Relaxed structures: KCoBr3

In KCoBr3, the spins of the Co atoms were started parallel, alternating in sign from one plane of Co to the next, or absent. Indices refer to the conventional cell of the ordered crystal (P63/mmc). The atoms, the lattice and the sizes of the moments relaxed in each state.

KCoBr3 (P63/mmc), spins ferromagnetic, relaxed in PBEsol (VASP):
{"group": "P6_3/mmc", "cell": {"a": 7.164, "c": 5.976}, "sites": [["Br", "6h", 0.1636, 0.3273, 0.75], ["Co", "2a", 0, 0, 0], ["K", "2c", "1/3", "2/3", 0.25]]}

KCoBr3 (started in P63/mmc), spins alternating (0001) planes, relaxed in r2SCAN (VASP):
{"group": "P-3m1", "cell": {"a": 7.291, "c": 6.192}, "sites": [["Br", "6i", 0.1627, 0.3254, 0.75], ["Co", "1a", 0, 0, 0], ["Co", "1b", 0, 0, 0.5], ["K", "2d", "1/3", "2/3", 0.2493]]}

KCoBr3 (P63/mmc), spins alternating (0001) planes, relaxed in PBEsol (VASP):
{"group": "P6_3/mmc", "cell": {"a": 7.138, "c": 6.036}, "sites": [["Br", "6h", 0.1632, 0.3264, 0.75], ["Co", "2a", 0, 0, 0], ["K", "2c", "1/3", "2/3", 0.25]]}

KCoBr3 (P63/mmc), no spin, relaxed in r2SCAN (VASP):
{"group": "P6_3/mmc", "cell": {"a": 7.143, "c": 5.998}, "sites": [["Br", "6h", 0.1604, 0.3207, 0.75], ["Co", "2a", 0, 0, 0], ["K", "2c", "1/3", "2/3", 0.25]]}

KCoBr3 (P63/mmc), no spin, relaxed in PBEsol (VASP):
{"group": "P6_3/mmc", "cell": {"a": 6.997, "c": 5.931}, "sites": [["Br", "6h", 0.1606, 0.3211, 0.75], ["Co", "2a", 0, 0, 0], ["K", "2c", "1/3", "2/3", 0.25]]}
